Relaxed structures from a DFT study of CH3CNHCH2 adsorbed on Ni-terminated δ-Ni2Si(100) (axes b < a < c)

They can include metastable forms and reference structures, such as a clean host or a free molecule. Learned potentials proposed many of the starting structures, and made any amorphous part.

A slab (C3H6NNi48Si24), relaxed in rev-vdW-DF2 with the first 32 atoms held:
82
Lattice="10.2355 0 0 -0.551 10.2207 0 0 0 25" pbc="T T F"
Ni 0.311 1.679 6
Ni 7.85 4.234 6
Ni 5.154 6.789 6
Ni 2.457 9.344 6
Ni 4.737 0.949 6.646
Ni 2.041 3.504 6.646
Ni 9.58 6.059 6.646
Ni 6.883 8.614 6.646
Si 9.008 0.055 6.872
Si 6.311 2.61 6.872
Si 3.615 5.165 6.872
Si 0.918 7.72 6.872
Si 2.542 1.332 7.232
Si -0.155 3.887 7.232
Si 7.384 6.443 7.232
Si 4.687 8.998 7.232
Ni 8.507 2.226 7.459
Ni 5.81 4.782 7.459
Ni 3.114 7.337 7.459
Ni 0.417 9.892 7.459
Ni 6.777 0.401 8.104
Ni 4.081 2.956 8.104
Ni 1.384 5.511 8.104
Ni 8.923 8.067 8.104
Ni 0.762 2.154 8.508
Ni 8.3 4.709 8.508
Ni 5.604 7.264 8.508
Ni 2.907 9.819 8.508
Ni 9.268 0.329 9.154
Ni 6.571 2.884 9.154
Ni 3.874 5.439 9.154
Ni 1.178 7.994 9.154
Si 4.992 1.226 9.35
Si 2.3 3.777 9.348
Si 9.846 6.328 9.344
Si 7.135 8.886 9.285
Si 8.729 2.463 9.79
Si 6.034 5.015 9.792
Si 3.336 7.574 9.793
Si 0.64 10.124 9.798
Ni 2.773 1.578 9.929
Ni 0.079 4.13 9.93
Ni 7.619 6.685 9.9
Ni 4.912 9.243 9.918
Ni 4.496 3.397 10.538
Ni 1.802 5.948 10.536
Ni 7.166 0.844 10.552
Ni 9.341 8.48 10.56
Ni 0.35 1.716 11.044
Ni 7.898 4.28 11.038
Ni 2.491 9.393 11.043
Ni 5.177 6.812 11.066
Ni 6.858 8.594 11.477
Ni 4.732 0.905 11.581
Ni 2.022 3.481 11.577
Ni 9.547 6.049 11.573
Ni 8.479 2.211 12.21
Ni 5.798 4.726 12.229
Si 7.351 6.437 12.209
Ni 3.063 7.317 12.223
Si 4.686 8.966 12.248
Ni 0.391 9.861 12.239
Si 8.394 10.214 12.15
Si 2.529 1.309 12.258
Si 6.237 2.494 12.299
Si -0.169 3.878 12.26
Si 3.559 5.101 12.281
Si 0.814 7.644 12.306
Ni 4.042 2.912 12.894
Ni 1.349 5.472 12.893
Ni 6.808 0.291 12.973
Ni 8.813 8.088 12.966
C 8.205 8.115 14.736
C 6.712 10.173 14.849
H 7.934 0.778 15.144
H 8.7 6.065 15.188
N 7.336 8.924 15.303
H 6.326 0.057 15.42
C 8.756 7.058 15.657
H 9.826 7.259 15.826
H 7.106 8.703 16.281
H 8.246 7.026 16.638

A slab (C3H6NNi48Si24), relaxed in rev-vdW-DF2 with the first 32 atoms held:
82
Lattice="10.2355 0 0 -0.551 10.2207 0 0 0 25" pbc="T T F"
Ni 0.311 1.679 6
Ni 7.85 4.234 6
Ni 5.154 6.789 6
Ni 2.457 9.344 6
Ni 4.737 0.949 6.646
Ni 2.041 3.504 6.646
Ni 9.58 6.059 6.646
Ni 6.883 8.614 6.646
Si 9.008 0.055 6.872
Si 6.311 2.61 6.872
Si 3.615 5.165 6.872
Si 0.918 7.72 6.872
Si 2.542 1.332 7.232
Si -0.155 3.887 7.232
Si 7.384 6.443 7.232
Si 4.687 8.998 7.232
Ni 8.507 2.226 7.459
Ni 5.81 4.782 7.459
Ni 3.114 7.337 7.459
Ni 0.417 9.892 7.459
Ni 6.777 0.401 8.104
Ni 4.081 2.956 8.104
Ni 1.384 5.511 8.104
Ni 8.923 8.067 8.104
Ni 0.762 2.154 8.508
Ni 8.3 4.709 8.508
Ni 5.604 7.264 8.508
Ni 2.907 9.819 8.508
Ni 9.268 0.329 9.154
Ni 6.571 2.884 9.154
Ni 3.874 5.439 9.154
Ni 1.178 7.994 9.154
Si 4.985 1.224 9.36
Si 2.302 3.766 9.362
Si 9.837 6.332 9.351
Si 7.142 8.886 9.351
Si 8.743 2.461 9.79
Si 6.037 5.021 9.785
Si 3.334 7.586 9.79
Si 0.645 10.133 9.765
Ni 0.084 4.137 9.925
Ni 7.61 6.681 9.928
Ni 4.924 9.25 9.925
Ni 2.769 1.572 9.997
Ni 7.186 0.846 10.536
Ni 1.807 5.943 10.536
Ni 9.309 8.474 10.508
Ni 4.495 3.394 10.552
Ni 7.912 4.273 11.027
Ni 5.189 6.853 11.027
Ni 0.375 1.738 11.05
Ni 2.513 9.413 11.05
Ni 4.696 0.953 11.603
Ni 2.046 3.458 11.606
Ni 9.565 6.032 11.585
Ni 6.855 8.597 11.585
Ni 0.356 9.829 12.083
Ni 8.496 2.199 12.219
Si 6.274 2.562 12.225
Ni 5.819 4.791 12.181
Si 3.568 5.126 12.218
Ni 3.087 7.325 12.219
Si -0.143 3.86 12.256
Si 7.385 6.443 12.267
Si 0.854 7.644 12.29
Si 4.659 9.009 12.256
Si 8.383 10.207 12.289
Si 2.529 1.311 12.464
Ni 6.744 0.38 12.895
Ni 4.126 3.006 12.925
Ni 1.365 5.477 12.894
Ni 8.895 8.037 12.897
C 2.247 0.978 14.377
H 1.181 1.114 14.626
H 1.967 10.153 14.601
C 3.887 2.772 14.749
N 3.049 1.87 15.212
H 5.7 3.451 15.641
H 4.413 4.648 15.615
C 4.615 3.578 15.779
H 2.938 1.767 16.229
H 4.347 3.312 16.818

A slab (C3H6NNi48Si24), relaxed in rev-vdW-DF2 with the first 32 atoms held:
82
Lattice="10.2355 0 0 -0.551 10.2207 0 0 0 25" pbc="T T F"
Ni 0.311 1.679 6
Ni 7.85 4.234 6
Ni 5.154 6.789 6
Ni 2.457 9.344 6
Ni 4.737 0.949 6.646
Ni 2.041 3.504 6.646
Ni 9.58 6.059 6.646
Ni 6.883 8.614 6.646
Si 9.008 0.055 6.872
Si 6.311 2.61 6.872
Si 3.615 5.165 6.872
Si 0.918 7.72 6.872
Si 2.542 1.332 7.232
Si -0.155 3.887 7.232
Si 7.384 6.443 7.232
Si 4.687 8.998 7.232
Ni 8.507 2.226 7.459
Ni 5.81 4.782 7.459
Ni 3.114 7.337 7.459
Ni 0.417 9.892 7.459
Ni 6.777 0.401 8.104
Ni 4.081 2.956 8.104
Ni 1.384 5.511 8.104
Ni 8.923 8.067 8.104
Ni 0.762 2.154 8.508
Ni 8.3 4.709 8.508
Ni 5.604 7.264 8.508
Ni 2.907 9.819 8.508
Ni 9.268 0.329 9.154
Ni 6.571 2.884 9.154
Ni 3.874 5.439 9.154
Ni 1.178 7.994 9.154
Si 4.99 1.221 9.295
Si 2.293 3.779 9.339
Si 7.15 8.883 9.341
Si 9.837 6.333 9.351
Si 8.729 2.46 9.791
Si 6.036 5.016 9.785
Si 3.335 7.58 9.789
Si 0.639 10.129 9.796
Ni 2.767 1.577 9.923
Ni 0.076 4.133 9.936
Ni 7.617 6.686 9.933
Ni 4.926 9.245 9.896
Ni 1.798 5.959 10.532
Ni 9.345 8.505 10.539
Ni 7.199 0.812 10.559
Ni 4.478 3.39 10.555
Ni 0.344 1.728 11.04
Ni 7.889 4.272 11.046
Ni 5.19 6.826 11.033
Ni 2.488 9.387 11.069
Ni 4.712 0.938 11.497
Ni 2.035 3.465 11.571
Ni 9.559 6.038 11.584
Ni 6.856 8.604 11.571
Si 6.251 2.548 12.136
Ni 8.479 2.194 12.227
Ni 5.787 4.766 12.21
Si 3.541 5.087 12.202
Ni 3.082 7.303 12.227
Si 4.668 8.964 12.188
Ni 0.371 9.879 12.229
Si 2.534 1.324 12.265
Si -0.165 3.863 12.267
Si 7.367 6.434 12.265
Si 0.846 7.658 12.296
Si 8.351 10.203 12.302
Ni 1.352 5.467 12.886
Ni 8.879 8.034 12.902
Ni 6.631 0.394 12.973
Ni 4.096 2.919 12.985
H 4.748 0.021 14.676
C 5.714 0.545 14.722
C 4.738 2.844 14.748
H 4.908 4.938 15.206
N 5.46 1.872 15.265
H 6.375 0.017 15.426
C 4.517 4.017 15.664
H 3.436 4.176 15.8
H 5.872 2.04 16.191
H 4.98 3.881 16.659

A slab (C3H6NNi48Si24), relaxed in rev-vdW-DF2 with the first 32 atoms held:
82
Lattice="10.2355 0 0 -0.551 10.2207 0 0 0 25" pbc="T T F"
Ni 0.311 1.679 6
Ni 7.85 4.234 6
Ni 5.154 6.789 6
Ni 2.457 9.344 6
Ni 4.737 0.949 6.646
Ni 2.041 3.504 6.646
Ni 9.58 6.059 6.646
Ni 6.883 8.614 6.646
Si 9.008 0.055 6.872
Si 6.311 2.61 6.872
Si 3.615 5.165 6.872
Si 0.918 7.72 6.872
Si 2.542 1.332 7.232
Si -0.155 3.887 7.232
Si 7.384 6.443 7.232
Si 4.687 8.998 7.232
Ni 8.507 2.226 7.459
Ni 5.81 4.782 7.459
Ni 3.114 7.337 7.459
Ni 0.417 9.892 7.459
Ni 6.777 0.401 8.104
Ni 4.081 2.956 8.104
Ni 1.384 5.511 8.104
Ni 8.923 8.067 8.104
Ni 0.762 2.154 8.508
Ni 8.3 4.709 8.508
Ni 5.604 7.264 8.508
Ni 2.907 9.819 8.508
Ni 9.268 0.329 9.154
Ni 6.571 2.884 9.154
Ni 3.874 5.439 9.154
Ni 1.178 7.994 9.154
Si 2.297 3.763 9.257
Si 7.144 8.885 9.345
Si 4.994 1.219 9.357
Si 9.836 6.342 9.355
Si 8.74 2.458 9.789
Si 6.038 5.021 9.783
Si 3.33 7.585 9.795
Si 0.642 10.117 9.787
Ni 2.775 1.573 9.942
Ni 0.079 4.142 9.884
Ni 7.613 6.682 9.929
Ni 4.925 9.245 9.923
Ni 7.183 0.849 10.534
Ni 9.32 8.491 10.528
Ni 4.519 3.39 10.566
Ni 1.772 5.964 10.562
Ni 7.887 4.262 11.032
Ni 5.188 6.834 11.041
Ni 0.367 1.7 11.062
Ni 2.515 9.415 11.063
Ni 2.062 3.492 11.449
Ni 4.678 0.963 11.597
Ni 9.577 6.002 11.589
Ni 6.87 8.593 11.575
Si 3.599 5.142 12.066
Ni 8.493 2.175 12.223
Si 6.276 2.54 12.222
Si -0.165 3.826 12.174
Ni 5.817 4.764 12.239
Ni 3.077 7.326 12.227
Si 4.674 8.998 12.241
Ni 0.391 9.789 12.188
Si 2.411 1.349 12.331
Si 7.382 6.426 12.254
Si 0.844 7.562 12.335
Si 8.405 10.185 12.3
Ni 6.749 0.363 12.887
Ni 8.891 8.004 12.906
Ni 4.129 2.985 12.969
Ni 1.416 5.268 12.96
C 2.941 1.855 14.088
C 1.813 4.168 14.548
N 2.938 3.174 14.577
H 3.14 10.105 14.569
H 0.921 3.657 14.943
C 3.461 0.835 15.068
H 2.111 4.964 15.251
H 3.44 3.234 15.471
H 4.377 1.182 15.58
H 2.688 0.64 15.834

A slab (C3H6NNi48Si24), relaxed in rev-vdW-DF2 with the first 32 atoms held:
82
Lattice="10.2355 0 0 -0.551 10.2207 0 0 0 25" pbc="T T F"
Ni 0.311 1.679 6
Ni 7.85 4.234 6
Ni 5.154 6.789 6
Ni 2.457 9.344 6
Ni 4.737 0.949 6.646
Ni 2.041 3.504 6.646
Ni 9.58 6.059 6.646
Ni 6.883 8.614 6.646
Si 9.008 0.055 6.872
Si 6.311 2.61 6.872
Si 3.615 5.165 6.872
Si 0.918 7.72 6.872
Si 2.542 1.332 7.232
Si -0.155 3.887 7.232
Si 7.384 6.443 7.232
Si 4.687 8.998 7.232
Ni 8.507 2.226 7.459
Ni 5.81 4.782 7.459
Ni 3.114 7.337 7.459
Ni 0.417 9.892 7.459
Ni 6.777 0.401 8.104
Ni 4.081 2.956 8.104
Ni 1.384 5.511 8.104
Ni 8.923 8.067 8.104
Ni 0.762 2.154 8.508
Ni 8.3 4.709 8.508
Ni 5.604 7.264 8.508
Ni 2.907 9.819 8.508
Ni 9.268 0.329 9.154
Ni 6.571 2.884 9.154
Ni 3.874 5.439 9.154
Ni 1.178 7.994 9.154
Si 5.002 1.211 9.325
Si 2.282 3.769 9.271
Si 9.825 6.336 9.387
Si 7.15 8.878 9.367
Si 6.061 5.048 9.722
Si 8.739 2.478 9.795
Si 3.346 7.594 9.779
Si 0.646 10.133 9.79
Ni 2.792 1.588 9.898
Ni 4.932 9.247 9.941
Ni 0.069 4.13 9.953
Ni 7.626 6.689 9.982
Ni 7.228 0.825 10.525
Ni 1.741 5.987 10.519
Ni 9.344 8.509 10.539
Ni 4.577 3.428 10.583
Ni 5.211 6.779 11.035
Ni 2.511 9.428 11.018
Ni 0.378 1.711 11.056
Ni 7.747 4.295 11.103
Ni 2.075 3.469 11.485
Ni 4.715 0.964 11.565
Ni 9.583 5.971 11.643
Ni 6.855 8.589 11.604
Si 3.597 5.177 11.846
Si 6.282 2.575 12.086
Si 2.528 1.306 12.241
Ni 8.519 2.212 12.197
Ni 3.091 7.372 12.174
Ni 0.408 9.83 12.223
Si -0.085 3.851 12.299
Si 7.344 6.402 12.327
Si 0.84 7.594 12.315
Si 4.683 9.017 12.284
Si 8.405 10.203 12.286
Ni 5.694 4.785 12.62
Ni 6.749 0.414 12.876
Ni 1.59 5.421 12.946
Ni 8.885 8.016 12.893
Ni 4.054 2.925 12.994
C 5.012 4.128 14.287
C 2.644 5.124 14.598
N 3.688 4.073 14.712
H 6.927 3.288 14.871
H 3.087 6.076 14.926
C 5.977 3.603 15.32
H 1.839 4.826 15.287
H 3.561 3.517 15.568
H 5.554 2.75 15.888
H 6.194 4.411 16.041
